Relaxed structures from a DFT study of an interstitial O2 molecule in amorphous Ga-Zn oxide (Ga:Zn = 1:2)

They can include metastable forms and reference structures, such as a clean host or a free molecule. Learned potentials proposed many of the starting structures, and made any amorphous part.

A periodic cell (Ga24O86Zn48, net moment 2 μB), relaxed in r2SCAN:
158
Lattice="12.5606 0 0 0 12.5606 0 0 0 12.5606" pbc="T T T"
O 9.229 1.976 0.247
O 4.484 5.906 0.266
Zn 7.928 7.311 0.259
Zn 1.348 4.156 0.414
Zn 3.886 10.042 0.371
Zn 5.261 0.212 0.486
O 2.025 10.739 0.478
O 12.016 3.792 0.607
Ga 5.989 4.894 0.74
O 8.789 2.79 1.021
O 9.457 8.226 1.012
Ga 8.093 11.656 1.001
O 0.232 0.344 1.067
O 3.597 1.002 1.154
Zn 0.985 9.296 1.296
Ga 11.338 11.779 1.393
O 6.873 0.409 1.46
Zn 2.884 6.464 1.461
Zn 12.534 2.124 1.632
O 3.767 8.188 1.61
O 11.642 9.96 1.605
O 6.902 6.232 1.677
O 7.259 10.201 1.748
Zn 2.211 12.261 1.713
Ga 3.615 2.76 1.754
O 5.498 3.523 1.863
O 9.617 12.146 1.896
Zn 5.654 7.775 1.98
O 1.68 3.078 2.173
Zn 11.199 4.542 2.21
O 4.225 10.829 2.173
Zn 10.318 7.32 2.373
Ga 5.857 10.511 2.901
O 11.326 2.673 3.021
Zn 8.214 9.127 3.007
O 2.124 5.813 3.073
O 1.183 8.816 3.126
Zn 3.096 9.323 3.111
O 9.328 4.616 3.226
O 11.613 6.226 3.155
Zn 6.867 0.804 3.331
Zn 7.817 5.875 3.396
Zn 11.979 9.747 3.508
Zn 9.464 2.764 3.601
O 3.767 3.256 3.645
O 6.047 8.777 3.622
O 11.767 11.764 3.6
Ga 2.142 4.11 3.697
O 8.87 7.495 3.743
O 2.249 12.325 3.658
Ga 5.562 3.655 3.753
Zn 0.792 7.036 3.886
Zn 9.786 11.955 3.917
O 8.792 1.133 4.24
O 6.028 11.779 4.221
O 8.715 10.425 4.408
O 6.163 2.124 4.534
O 6.362 5.143 4.471
Zn 3.922 11.821 4.574
Ga 0.716 12.17 4.612
Zn 12.199 2.672 4.709
Zn 10.325 5.605 4.72
O 3.558 9.871 4.884
O 11.291 9.017 5.069
O 1.342 3.617 5.242
Zn 5.07 8.745 5.408
Zn 9.41 8.548 5.456
O 0.334 1.119 5.601
O 11.201 4.085 5.566
Zn 7.29 10.967 5.643
O 4.391 6.963 5.677
O 0.938 6.848 5.785
Zn 7.995 1.419 5.928
O 0.965 10.837 5.936
Zn 0.374 5.056 6.123
Ga 5.836 5.97 6.078
Zn 5.085 1.727 6.213
O 9.93 6.742 6.203
Zn 2.393 9.71 6.423
Ga 11.933 10.046 6.42
O 4.256 12.518 6.352
Zn 1.886 1.934 6.56
Zn 2.694 6.869 6.624
O 5.854 10.038 6.75
O 10.986 11.623 6.71
O 7.09 7.079 6.907
O 3.567 2.596 7
O 8.742 9.529 7.04
O 8.115 12.302 6.977
O 8.632 4.368 7.088
O 6.779 2.066 7.201
Zn 11.812 0.737 7.299
O 5.489 4.608 7.297
Zn 10.535 3.894 7.382
Zn 11.398 7.112 7.518
Ga 8.633 6.197 7.552
Ga 9.414 11.153 7.557
Ga 4.928 11.418 7.639
O 2.98 8.514 7.678
O 2.467 5.242 7.825
O 12.089 5.244 7.911
Zn 7.117 8.951 7.877
O 11.926 8.957 7.896
O 10.564 2.061 7.988
Ga 7.082 3.792 7.968
Ga 3.856 4.048 8.062
O 0.998 1.065 8.173
Zn 7.411 0.909 8.766
O 9.854 6.838 8.773
Ga 1.02 5.318 9.009
O 6.119 12.032 8.97
O 7.401 5.454 9.107
O 3.602 11.427 9.051
Zn 1.793 12.12 9.166
O 10.139 10.972 9.264
Zn 6.237 6.862 9.549
Zn 3.008 7.947 9.461
Ga 11.566 9.765 9.512
O 7.275 2.877 9.588
Zn 0.791 2.19 9.741
O 6.644 8.717 9.685
Ga 10.113 2.052 9.79
O 4.064 3.696 9.845
O 1.276 6.984 9.775
O 0.546 10.727 9.943
O 8.898 0.715 10.084
O 4.414 6.635 10.188
O 0.868 4.013 10.297
Ga 4.849 12.055 10.304
O 9.773 3.772 10.406
Zn 5.646 2.858 10.636
Ga 8.087 4.541 10.629
Ga 10.099 6.922 10.553
O 10.639 8.713 10.72
O 1.723 0.718 10.838
O 11.667 1.797 10.753
Ga 9.549 11.737 10.842
O 4.9 1.13 11.194
Zn 3.507 4.949 11.22
Zn 11.537 4.048 11.272
O 11.535 6.044 11.321
O 3.31 8.82 11.303
Zn 6.711 9.791 11.29
Zn 1.597 9.877 11.284
O 8.64 6.214 11.432
Ga 0.592 6.88 11.486
Zn 12.543 0.197 11.568
Zn 3.065 1.665 11.735
O 6.663 4.155 11.797
Ga 4.572 7.535 11.825
O 8.173 11.023 11.821
O 5.202 11.086 11.844
O 11.006 11.58 11.992
O 0.39 8.534 12.211
O 1.876 5.926 12.404
O 6.156 8.248 12.487
O 3.164 3.417 12.554
Zn 10.893 9.143 12.556

A periodic cell (Ga24O86Zn48, net moment 2 μB), relaxed in HSE06:
158
Lattice="12.5606 0 0 0 12.5606 0 0 0 12.5606" pbc="T T T"
O 3.161 3.417 0.001
Zn 10.907 9.088 0.002
O 9.055 1.985 0.204
O 4.491 5.909 0.257
Zn 7.931 7.298 0.255
Zn 1.35 4.162 0.436
Zn 3.881 10.044 0.359
Zn 5.266 0.215 0.475
O 2.023 10.741 0.477
O 12.018 3.792 0.614
Ga 5.987 4.894 0.736
O 8.752 2.804 1.011
O 9.479 8.178 0.989
Ga 8.091 11.643 1.006
O 0.214 0.346 1.079
O 3.601 1.005 1.152
Zn 0.971 9.315 1.292
Zn 2.894 6.468 1.449
Ga 11.324 11.771 1.362
O 6.865 0.384 1.473
Zn 12.53 2.128 1.648
O 3.771 8.188 1.601
O 11.633 9.964 1.601
Ga 3.616 2.76 1.75
O 6.896 6.23 1.673
Zn 2.217 12.263 1.719
O 7.264 10.192 1.757
O 5.497 3.53 1.858
O 9.617 12.145 1.886
Zn 5.657 7.785 1.962
O 1.682 3.069 2.176
Zn 11.198 4.542 2.214
O 4.224 10.826 2.163
Zn 10.291 7.316 2.402
Ga 5.851 10.524 2.888
O 11.332 2.681 3.038
O 2.12 5.797 3.044
O 1.187 8.818 3.114
Zn 8.166 9.136 3.073
Zn 3.098 9.328 3.1
O 9.325 4.621 3.232
O 11.608 6.224 3.154
Zn 6.867 0.801 3.343
Zn 7.808 5.867 3.392
Zn 12.006 9.768 3.512
Zn 9.478 2.77 3.609
O 3.77 3.267 3.626
O 6.04 8.791 3.612
O 11.77 11.764 3.616
Ga 5.561 3.655 3.744
Ga 2.147 4.108 3.691
O 2.244 12.316 3.665
O 8.851 7.497 3.754
Zn 0.8 7.027 3.861
Zn 9.788 11.962 3.903
O 8.79 1.143 4.243
O 6.021 11.774 4.217
O 8.709 10.448 4.422
O 6.152 2.13 4.526
O 6.356 5.136 4.471
Zn 3.92 11.815 4.585
Ga 0.714 12.171 4.62
Zn 12.218 2.681 4.719
Zn 10.336 5.602 4.723
O 3.557 9.866 4.879
O 11.287 9.034 5.063
O 1.355 3.622 5.235
Zn 5.068 8.749 5.405
Zn 9.422 8.544 5.47
O 0.344 1.119 5.605
O 11.213 4.087 5.571
O 4.41 6.962 5.679
Zn 7.285 10.979 5.653
O 0.97 6.837 5.753
Zn 8.018 1.41 5.944
O 0.956 10.829 5.931
Zn 0.389 5.062 6.121
Ga 5.842 5.96 6.08
Zn 5.094 1.736 6.216
O 9.926 6.736 6.207
Zn 2.382 9.694 6.406
Ga 11.925 10.048 6.42
O 4.266 12.524 6.354
Zn 1.897 1.928 6.574
Zn 2.709 6.859 6.62
O 10.992 11.621 6.741
O 5.847 10.047 6.754
O 7.088 7.067 6.917
O 3.574 2.603 7.006
O 8.742 9.532 7.042
O 8.126 12.298 6.988
O 8.636 4.368 7.097
O 6.792 2.071 7.197
Zn 11.82 0.742 7.303
O 5.496 4.605 7.3
Zn 10.543 3.903 7.383
Zn 11.381 7.113 7.532
Ga 8.631 6.191 7.554
Ga 9.417 11.145 7.566
Ga 4.928 11.429 7.643
O 2.972 8.509 7.671
O 2.477 5.24 7.83
O 12.104 5.258 7.904
Zn 7.113 8.954 7.87
O 11.913 8.959 7.891
O 10.581 2.073 7.995
Ga 7.087 3.79 7.971
Ga 3.864 4.049 8.066
O 1.005 1.065 8.178
Zn 7.411 0.912 8.769
O 9.846 6.822 8.777
Ga 1.026 5.323 9.003
O 3.606 11.445 9.049
O 6.114 12.04 8.97
O 7.398 5.444 9.109
Zn 1.784 12.118 9.187
O 10.127 10.951 9.274
Zn 6.244 6.863 9.544
Zn 3.014 7.938 9.453
Ga 11.565 9.761 9.51
O 7.271 2.872 9.585
Zn 0.791 2.194 9.741
O 6.656 8.716 9.681
Ga 10.112 2.06 9.788
O 4.07 3.703 9.847
O 1.283 6.979 9.78
O 0.554 10.7 9.933
O 8.917 0.71 10.066
O 4.423 6.641 10.187
O 0.871 4.02 10.28
Ga 4.85 12.061 10.3
O 9.764 3.769 10.412
Zn 5.649 2.865 10.638
Ga 8.086 4.542 10.627
Ga 10.102 6.915 10.552
O 10.658 8.698 10.714
O 1.716 0.732 10.846
O 11.664 1.826 10.754
Ga 9.548 11.737 10.841
O 4.902 1.13 11.191
Zn 3.501 4.951 11.223
Zn 11.539 4.042 11.273
O 11.538 6.039 11.313
O 3.312 8.816 11.302
Zn 6.711 9.792 11.284
Zn 1.587 9.86 11.293
O 8.639 6.211 11.419
Ga 0.594 6.866 11.483
Zn 12.534 0.247 11.592
Zn 3.075 1.665 11.737
O 6.671 4.156 11.801
Ga 4.575 7.537 11.819
O 8.174 11.033 11.824
O 5.199 11.089 11.832
O 11.006 11.611 11.979
O 0.392 8.51 12.222
O 1.877 5.92 12.4
O 6.157 8.245 12.477

A periodic cell (Ga24O86Zn48, charge -1, net moment 1 μB), relaxed in r2SCAN:
158
Lattice="12.5606 0 0 0 12.5606 0 0 0 12.5606" pbc="T T T"
Zn 10.917 9.121 0.012
O 4.519 5.917 0.292
Zn 7.962 7.309 0.279
Zn 1.415 4.162 0.358
Zn 3.9 10.079 0.358
Zn 5.281 0.243 0.46
O 12.124 3.801 0.55
O 2.035 10.763 0.463
O 9.381 3.948 0.719
Ga 6.035 4.895 0.747
O 9.482 8.233 1.05
Ga 8.107 11.699 0.985
O 0.257 0.376 1.061
O 3.613 1.014 1.132
O 8.773 2.872 1.209
Zn 1.009 9.317 1.292
Ga 11.359 11.81 1.369
O 6.866 0.416 1.463
Zn 2.908 6.457 1.475
Zn 12.555 2.174 1.618
O 3.787 8.192 1.591
O 11.667 9.991 1.585
Ga 3.646 2.77 1.747
O 6.931 6.241 1.686
O 7.277 10.232 1.727
Zn 2.213 12.293 1.699
O 5.516 3.535 1.865
O 9.639 12.189 1.861
Zn 5.677 7.773 1.984
O 1.729 3.082 2.15
Zn 10.988 4.518 2.052
O 4.229 10.832 2.167
Zn 10.303 7.278 2.422
Ga 5.872 10.526 2.879
O 11.301 2.693 2.971
Zn 8.259 9.162 2.96
O 2.159 5.823 3.091
O 11.599 6.149 3.117
O 1.188 8.798 3.113
Zn 3.105 9.318 3.102
Zn 9.335 2.655 3.168
Zn 6.879 0.808 3.335
O 9.259 4.596 3.415
Zn 7.822 5.875 3.43
Zn 11.988 9.756 3.487
O 3.785 3.254 3.646
O 6.041 8.798 3.609
O 11.778 11.773 3.581
O 2.259 12.341 3.647
Ga 2.154 4.105 3.679
O 8.84 7.535 3.746
Ga 5.574 3.67 3.756
Zn 0.747 6.996 3.852
Zn 9.794 11.988 3.892
O 8.774 1.12 4.194
O 6.026 11.782 4.212
O 8.732 10.451 4.378
O 6.172 2.138 4.534
O 6.312 5.186 4.469
Zn 3.933 11.834 4.56
Ga 0.719 12.196 4.594
Zn 12.135 2.7 4.663
Zn 10.316 5.494 4.767
O 3.558 9.884 4.875
O 11.3 9.033 5.052
O 1.348 3.611 5.217
Zn 9.417 8.541 5.439
Zn 5.086 8.774 5.393
O 0.319 1.147 5.564
Zn 7.319 10.991 5.624
O 11.283 4.085 5.662
O 4.404 7.005 5.712
O 0.94 6.859 5.765
Zn 8.031 1.48 5.887
O 0.974 10.86 5.919
Zn 0.411 5.059 6.138
Ga 5.842 5.994 6.094
Zn 5.108 1.749 6.213
O 9.959 6.743 6.187
O 4.277 12.536 6.338
Zn 2.401 9.735 6.419
Ga 11.941 10.065 6.4
Zn 1.878 1.993 6.508
Zn 2.688 6.902 6.613
O 5.875 10.056 6.74
O 11.001 11.64 6.698
O 7.119 7.093 6.899
O 3.576 2.613 6.987
O 8.751 9.556 7.012
O 8.139 12.337 6.955
O 8.665 4.387 7.101
O 6.814 2.101 7.184
Zn 11.826 0.765 7.267
O 5.513 4.628 7.31
Zn 10.564 3.913 7.448
Ga 8.663 6.214 7.548
Zn 11.427 7.13 7.486
Ga 9.426 11.177 7.539
Ga 4.951 11.438 7.622
O 2.967 8.541 7.686
O 2.487 5.263 7.812
O 12.118 5.287 7.941
Zn 7.136 8.956 7.865
O 11.943 8.981 7.881
O 10.563 2.051 7.977
Ga 7.116 3.817 7.985
Ga 3.873 4.063 8.049
O 1.018 1.095 8.142
Zn 7.443 0.93 8.739
O 9.87 6.908 8.751
Ga 1.054 5.345 9.019
O 3.623 11.453 9.035
O 6.143 12.054 8.951
O 7.439 5.461 9.122
Zn 1.808 12.149 9.144
O 10.149 10.988 9.25
Zn 3.051 7.967 9.467
Ga 11.584 9.789 9.498
O 7.308 2.875 9.588
Zn 6.301 6.872 9.61
Zn 0.804 2.22 9.711
O 6.674 8.738 9.68
Ga 10.121 2.064 9.78
O 4.085 3.708 9.829
O 1.317 7.009 9.783
O 0.575 10.739 9.917
O 8.91 0.733 10.094
O 4.454 6.662 10.214
O 9.824 3.828 10.283
O 0.908 4.03 10.291
Ga 4.876 12.073 10.286
Ga 10.13 6.954 10.529
Zn 5.676 2.879 10.621
O 11.682 1.823 10.73
Ga 8.145 4.555 10.669
O 10.668 8.745 10.723
O 1.742 0.747 10.815
Ga 9.576 11.756 10.836
O 4.922 1.149 11.172
Zn 3.579 4.976 11.214
Zn 11.532 4.053 11.276
O 11.557 6.065 11.302
O 3.336 8.849 11.305
Zn 6.738 9.799 11.296
Zn 1.606 9.89 11.273
O 8.653 6.277 11.396
Ga 0.621 6.887 11.489
Zn 0.005 0.249 11.567
Zn 3.088 1.693 11.709
O 6.644 4.227 11.748
O 8.2 11.039 11.815
O 5.226 11.105 11.827
Ga 4.579 7.555 11.866
O 11.041 11.618 11.97
O 0.413 8.542 12.211
O 1.928 5.955 12.39
O 3.23 3.435 12.534
O 6.185 8.26 12.489

A periodic cell (Ga24O86Zn48, charge -1, net moment 1 μB), relaxed in HSE06:
158
Lattice="12.5606 0 0 0 12.5606 0 0 0 12.5606" pbc="T T T"
Zn 10.926 9.071 0.018
O 4.525 5.921 0.283
Zn 7.965 7.296 0.275
Zn 3.893 10.084 0.342
Zn 5.289 0.252 0.445
Zn 1.415 4.17 0.395
O 2.031 10.765 0.462
O 12.128 3.799 0.555
O 9.377 3.917 0.742
Ga 6.031 4.895 0.743
O 9.498 8.191 1.03
Ga 8.106 11.69 0.988
O 0.239 0.376 1.071
O 3.619 1.015 1.13
O 8.775 2.864 1.229
Zn 0.993 9.331 1.283
Ga 11.346 11.8 1.342
O 6.861 0.396 1.469
Zn 2.919 6.461 1.462
Zn 12.544 2.175 1.631
O 3.791 8.192 1.579
O 11.658 9.993 1.58
Ga 3.647 2.767 1.745
O 6.923 6.24 1.682
O 7.279 10.227 1.734
Zn 2.215 12.297 1.702
O 5.512 3.542 1.862
O 9.639 12.178 1.855
Zn 5.679 7.784 1.965
Zn 10.997 4.514 2.059
O 1.73 3.062 2.157
O 4.226 10.827 2.154
Zn 10.275 7.279 2.45
Ga 5.864 10.539 2.865
O 11.305 2.698 2.989
Zn 8.207 9.171 3.024
O 2.147 5.797 3.052
O 11.594 6.152 3.11
O 1.192 8.799 3.098
Zn 3.106 9.327 3.088
Zn 9.344 2.666 3.187
Zn 6.879 0.806 3.342
O 9.257 4.608 3.417
Zn 7.81 5.87 3.427
Zn 12.015 9.772 3.491
O 3.786 3.263 3.631
O 6.04 8.812 3.596
O 11.78 11.769 3.595
Ga 5.571 3.669 3.75
Ga 2.156 4.096 3.674
O 2.253 12.331 3.651
Zn 0.757 6.986 3.823
O 8.822 7.538 3.759
Zn 9.796 11.991 3.88
O 8.77 1.125 4.197
O 6.017 11.78 4.204
O 8.724 10.47 4.395
O 6.161 2.142 4.525
O 6.306 5.177 4.471
Zn 3.929 11.829 4.57
Ga 0.717 12.196 4.601
Zn 12.148 2.706 4.676
Zn 10.325 5.496 4.766
O 3.558 9.879 4.868
O 11.295 9.047 5.047
O 1.358 3.613 5.213
Zn 5.086 8.779 5.388
Zn 9.427 8.538 5.452
O 0.327 1.146 5.567
Zn 7.31 11.006 5.632
O 11.294 4.094 5.663
O 0.978 6.846 5.726
O 4.424 7.005 5.708
Zn 8.052 1.469 5.902
O 0.964 10.85 5.912
Zn 0.423 5.068 6.133
Ga 5.847 5.985 6.095
Zn 5.115 1.758 6.214
O 9.952 6.739 6.192
O 4.288 12.541 6.338
Zn 2.389 9.715 6.398
Ga 11.932 10.066 6.399
Zn 1.885 1.992 6.518
Zn 2.707 6.891 6.607
O 5.868 10.065 6.743
O 11.006 11.637 6.727
O 7.116 7.083 6.908
O 3.583 2.618 6.996
O 8.753 9.557 7.018
O 8.147 12.334 6.965
O 8.667 4.388 7.112
O 6.825 2.105 7.177
Zn 11.834 0.768 7.271
O 5.518 4.626 7.312
Zn 10.569 3.92 7.441
Zn 11.405 7.134 7.505
Ga 9.428 11.17 7.547
Ga 8.658 6.21 7.55
Ga 4.95 11.449 7.625
O 2.96 8.535 7.676
O 2.497 5.261 7.814
O 12.131 5.305 7.929
Zn 7.132 8.96 7.858
O 11.928 8.985 7.878
O 10.58 2.064 7.984
Ga 7.118 3.816 7.986
O 1.024 1.095 8.144
Ga 3.88 4.063 8.055
Zn 7.439 0.936 8.743
O 9.858 6.894 8.758
O 6.136 12.063 8.949
Ga 1.059 5.352 9.008
O 3.625 11.469 9.032
O 7.432 5.453 9.124
Zn 1.8 12.148 9.163
O 10.136 10.975 9.26
Zn 3.057 7.958 9.457
Ga 11.58 9.789 9.497
O 7.297 2.871 9.584
Zn 6.303 6.875 9.606
Zn 0.803 2.221 9.71
O 6.683 8.738 9.675
Ga 10.12 2.073 9.779
O 4.088 3.719 9.834
O 1.326 7.003 9.786
O 0.579 10.718 9.909
O 8.923 0.734 10.082
O 4.459 6.67 10.214
O 9.812 3.822 10.298
O 0.91 4.036 10.267
Ga 4.874 12.08 10.28
Ga 10.129 6.949 10.53
Zn 5.675 2.889 10.625
O 11.68 1.847 10.728
Ga 8.141 4.556 10.665
O 10.682 8.733 10.718
O 1.735 0.76 10.823
Ga 9.571 11.761 10.835
O 4.92 1.15 11.167
Zn 3.562 4.981 11.217
Zn 11.54 4.051 11.275
O 11.56 6.062 11.291
O 3.336 8.847 11.301
Zn 6.738 9.802 11.288
Zn 1.595 9.874 11.279
O 8.651 6.274 11.386
Ga 0.623 6.873 11.482
Zn 12.556 0.293 11.588
Zn 3.095 1.695 11.713
O 6.655 4.22 11.758
O 5.222 11.111 11.814
O 8.197 11.051 11.815
Ga 4.58 7.559 11.859
O 11.036 11.65 11.96
O 0.413 8.519 12.217
O 1.929 5.947 12.384
O 3.223 3.435 12.546
O 6.185 8.258 12.479

A periodic cell (Ga24O86Zn48, charge -2), relaxed in r2SCAN:
158
Lattice="12.5606 0 0 0 12.5606 0 0 0 12.5606" pbc="T T T"
Zn 10.786 9.026 0.037
O 1.304 5.951 0.301
O 4.278 6.011 0.317
Zn 7.851 7.284 0.263
O 12.297 3.592 0.421
Zn 3.816 9.882 0.425
O 1.964 10.618 0.527
Zn 5.057 12.423 0.654
Ga 8.03 11.73 0.919
O 0.186 0.264 0.971
O 9.924 4.993 0.984
O 3.421 0.898 1.087
O 8.998 3.836 1.11
Ga 7.161 4.374 1.061
O 9.419 8.092 1.082
Ga 11.247 11.762 1.22
O 6.757 0.404 1.333
Zn 0.841 9.219 1.336
Zn 2.725 6.424 1.499
Zn 12.487 2.038 1.58
O 11.485 9.976 1.622
Ga 3.216 2.604 1.705
O 6.979 6.132 1.704
O 3.638 8.192 1.701
O 7.365 10.183 1.667
Zn 2.044 12.169 1.694
O 9.587 12.324 1.716
Zn 5.515 7.513 1.913
Zn 11.784 4.593 2.03
O 4.416 10.921 2.003
O 6.62 3.156 2.278
Zn 9.899 6.62 2.335
O 1.55 2.877 2.472
Zn 8.676 9.223 2.693
Ga 5.96 10.371 2.828
O 11.287 2.806 2.921
Zn 9.303 3.004 3.078
O 3.949 3.583 3.118
Zn 6.79 0.972 3.164
O 2.096 5.879 3.246
O 11.616 6.112 3.176
O 1.05 8.815 3.173
Zn 2.989 9.167 3.212
O 5.901 8.643 3.514
Zn 11.828 9.834 3.52
O 11.756 11.84 3.607
O 2.26 12.256 3.623
Ga 2.244 4.149 3.711
O 9.017 4.795 3.666
Zn 7.601 6.103 3.685
O 8.803 7.611 3.735
Ga 5.693 3.62 3.773
Zn 9.753 12.206 3.752
O 8.691 1.33 4.01
Zn 0.628 7.039 3.975
O 6.08 11.718 4.108
O 8.865 10.541 4.181
Zn 4.02 11.804 4.451
O 5.913 2.014 4.628
Zn 12.25 2.679 4.561
O 6.131 5.217 4.555
Ga 0.726 12.186 4.608
Zn 10.411 5.439 4.777
O 3.55 9.877 4.857
O 11.354 9.021 5.12
O 1.562 3.586 5.293
Zn 5.096 8.745 5.319
Zn 9.471 8.499 5.365
Zn 7.4 10.942 5.463
O 0.35 1.166 5.557
O 11.411 4.026 5.641
Zn 7.889 1.495 5.715
O 0.811 6.836 5.913
O 4.333 7.06 5.855
O 1.004 10.891 5.971
Zn 0.527 4.953 6.212
Ga 5.734 5.993 6.197
O 10.013 6.717 6.159
O 4.223 12.469 6.289
Zn 5.023 1.7 6.35
Zn 2.467 9.793 6.451
Ga 11.993 10.061 6.458
Zn 1.886 1.961 6.594
Zn 2.6 6.925 6.691
O 5.884 10.028 6.665
O 11.043 11.639 6.721
O 8.7 9.596 6.824
O 8.156 12.351 6.814
O 7.12 7.067 6.857
O 8.691 4.349 7.08
O 6.822 2.068 7.174
Zn 11.807 0.785 7.268
O 3.554 2.516 7.261
O 5.474 4.56 7.326
Zn 10.599 3.882 7.39
Zn 11.521 7.087 7.419
Ga 9.421 11.174 7.433
Ga 8.688 6.189 7.457
Ga 4.955 11.392 7.559
O 2.792 8.56 7.761
Zn 7.151 8.955 7.785
Ga 7.114 3.79 7.937
O 2.535 5.264 7.898
O 11.936 8.966 7.934
O 10.569 2.077 8.028
O 12.158 5.205 7.987
O 0.985 1.037 8.15
Ga 3.89 4.042 8.217
Zn 7.506 0.832 8.599
O 9.869 6.888 8.676
O 6.125 12.033 8.891
O 7.413 5.432 9.045
O 3.623 11.37 8.973
Ga 1.074 5.288 9.09
Zn 1.833 12.104 9.101
O 10.041 10.93 9.178
Zn 3.03 7.86 9.48
Ga 11.499 9.777 9.528
O 7.342 2.887 9.566
Zn 6.429 6.938 9.613
O 6.826 8.783 9.636
Ga 10.121 2.047 9.833
Zn 0.713 2.119 9.765
O 4.332 3.633 9.941
O 1.328 6.899 9.94
O 8.862 0.712 10.032
O 0.483 10.771 9.98
O 4.581 6.679 10.119
O 1.192 3.888 10.241
Ga 4.874 11.948 10.259
O 9.694 3.722 10.53
Ga 9.981 6.977 10.458
Zn 5.823 2.532 10.623
Ga 7.997 4.508 10.591
O 11.649 1.553 10.678
O 10.514 8.748 10.716
O 1.759 0.639 10.79
Ga 9.485 11.71 10.76
O 4.908 0.982 11.2
O 11.416 6.086 11.215
O 8.465 6.292 11.287
O 3.213 8.748 11.313
Zn 6.694 9.743 11.309
Zn 1.547 9.848 11.29
Zn 0.003 12.547 11.42
Zn 4.385 4.705 11.501
Ga 0.463 6.897 11.572
Zn 3.112 1.591 11.653
Ga 4.508 7.48 11.79
O 5.114 10.926 11.766
O 8.105 11.051 11.754
O 6.594 4.138 11.865
Zn 10.924 4.3 11.857
O 10.944 11.467 11.888
Zn 1.406 4.15 12.169
O 0.243 8.595 12.189
O 6.088 8.208 12.485
O 3.168 3.345 12.554

A periodic cell (Ga24O86Zn48, charge -2), relaxed in HSE06:
158
Lattice="12.5606 0 0 0 12.5606 0 0 0 12.5606" pbc="T T T"
Zn 10.785 9.012 0.041
O 1.329 5.961 0.263
O 4.294 6.016 0.317
Zn 7.848 7.274 0.261
O 12.292 3.601 0.43
Zn 3.813 9.889 0.413
O 1.962 10.624 0.524
Zn 5.06 12.427 0.644
Ga 8.026 11.729 0.917
O 0.17 0.263 0.979
O 9.908 4.974 1.001
O 3.422 0.903 1.083
O 8.997 3.85 1.126
Ga 7.16 4.371 1.061
O 9.414 8.089 1.083
Ga 11.237 11.755 1.201
O 6.756 0.398 1.335
Zn 0.831 9.236 1.325
Zn 2.732 6.418 1.484
Zn 12.487 2.043 1.582
O 11.484 9.981 1.619
Ga 3.213 2.604 1.7
O 6.98 6.126 1.702
O 3.637 8.194 1.682
O 7.362 10.19 1.669
Zn 2.046 12.177 1.696
O 9.586 12.312 1.709
Zn 5.515 7.522 1.902
O 4.416 10.923 1.99
Zn 11.753 4.574 2.05
O 6.609 3.162 2.271
Zn 9.905 6.635 2.339
O 1.556 2.864 2.475
Zn 8.65 9.213 2.702
Ga 5.953 10.38 2.82
O 11.29 2.795 2.934
Zn 9.306 2.991 3.087
O 3.947 3.562 3.122
Zn 6.793 0.962 3.169
O 2.099 5.852 3.218
O 11.611 6.113 3.175
O 1.054 8.81 3.157
Zn 2.99 9.176 3.192
O 5.894 8.655 3.501
Zn 11.855 9.838 3.523
O 11.759 11.832 3.628
O 2.252 12.245 3.629
Ga 2.249 4.133 3.708
O 9.02 4.775 3.688
Zn 7.606 6.075 3.674
O 8.796 7.599 3.739
Zn 9.756 12.19 3.744
Ga 5.691 3.611 3.769
Zn 0.649 7.025 3.95
O 8.69 1.317 4.01
O 6.073 11.713 4.104
O 8.852 10.536 4.181
Zn 4.015 11.797 4.467
O 5.92 2.014 4.627
Zn 12.257 2.687 4.577
O 6.133 5.199 4.56
Ga 0.726 12.184 4.619
Zn 10.408 5.449 4.783
O 3.545 9.868 4.85
O 11.346 9.038 5.122
O 1.557 3.591 5.288
Zn 5.091 8.744 5.311
Zn 9.473 8.5 5.364
Zn 7.397 10.943 5.465
O 0.354 1.163 5.56
O 11.414 4.038 5.645
Zn 7.89 1.489 5.716
O 4.354 7.049 5.843
O 0.855 6.834 5.88
O 0.994 10.882 5.974
Zn 0.524 4.973 6.203
Ga 5.744 5.981 6.194
O 10.008 6.722 6.173
O 4.234 12.473 6.295
Zn 5.033 1.704 6.352
Zn 2.451 9.771 6.434
Ga 11.982 10.064 6.463
Zn 1.889 1.968 6.597
Zn 2.625 6.912 6.688
O 5.875 10.032 6.665
O 11.044 11.639 6.75
O 8.696 9.601 6.825
O 8.161 12.35 6.816
O 7.117 7.056 6.872
O 8.694 4.355 7.098
O 6.831 2.077 7.174
O 3.562 2.534 7.244
Zn 11.815 0.789 7.274
O 5.485 4.565 7.338
Zn 10.604 3.889 7.39
Ga 9.418 11.171 7.438
Ga 8.684 6.189 7.465
Zn 11.497 7.093 7.452
Ga 4.957 11.396 7.561
O 2.813 8.552 7.75
Zn 7.144 8.957 7.778
Ga 7.12 3.791 7.946
O 2.549 5.263 7.908
O 11.927 8.973 7.94
O 10.592 2.093 8.043
O 12.172 5.225 7.983
O 0.994 1.047 8.151
Ga 3.901 4.042 8.218
Zn 7.505 0.835 8.597
O 9.858 6.877 8.689
O 6.122 12.038 8.889
O 3.627 11.386 8.97
Ga 1.084 5.293 9.084
O 7.413 5.427 9.059
Zn 1.829 12.112 9.115
O 10.026 10.918 9.183
Zn 3.032 7.853 9.475
Ga 11.493 9.785 9.533
O 7.343 2.882 9.566
Zn 6.419 6.935 9.608
O 6.826 8.777 9.629
Zn 0.708 2.123 9.768
Ga 10.122 2.051 9.838
O 4.334 3.634 9.941
O 1.319 6.905 9.927
O 8.874 0.711 10.02
O 0.48 10.768 9.982
O 4.579 6.678 10.13
O 1.186 3.897 10.232
Ga 4.875 11.956 10.252
O 9.687 3.713 10.548
Ga 9.979 6.979 10.465
Zn 5.826 2.545 10.633
Ga 8 4.505 10.594
O 11.647 1.564 10.683
O 10.517 8.745 10.716
O 1.755 0.652 10.795
Ga 9.478 11.712 10.757
O 4.911 0.983 11.192
O 11.413 6.093 11.22
O 8.475 6.284 11.293
O 3.215 8.75 11.305
Zn 6.689 9.746 11.296
Zn 1.541 9.84 11.294
Zn 12.559 0.008 11.43
Zn 4.379 4.711 11.5
Ga 0.463 6.899 11.558
Zn 3.122 1.594 11.652
Ga 4.505 7.484 11.793
O 5.112 10.931 11.751
O 8.102 11.06 11.753
O 6.604 4.134 11.868
Zn 10.918 4.314 11.866
O 10.937 11.478 11.878
Zn 1.395 4.151 12.164
O 0.238 8.588 12.186
O 6.088 8.208 12.477
O 3.159 3.347 12.557
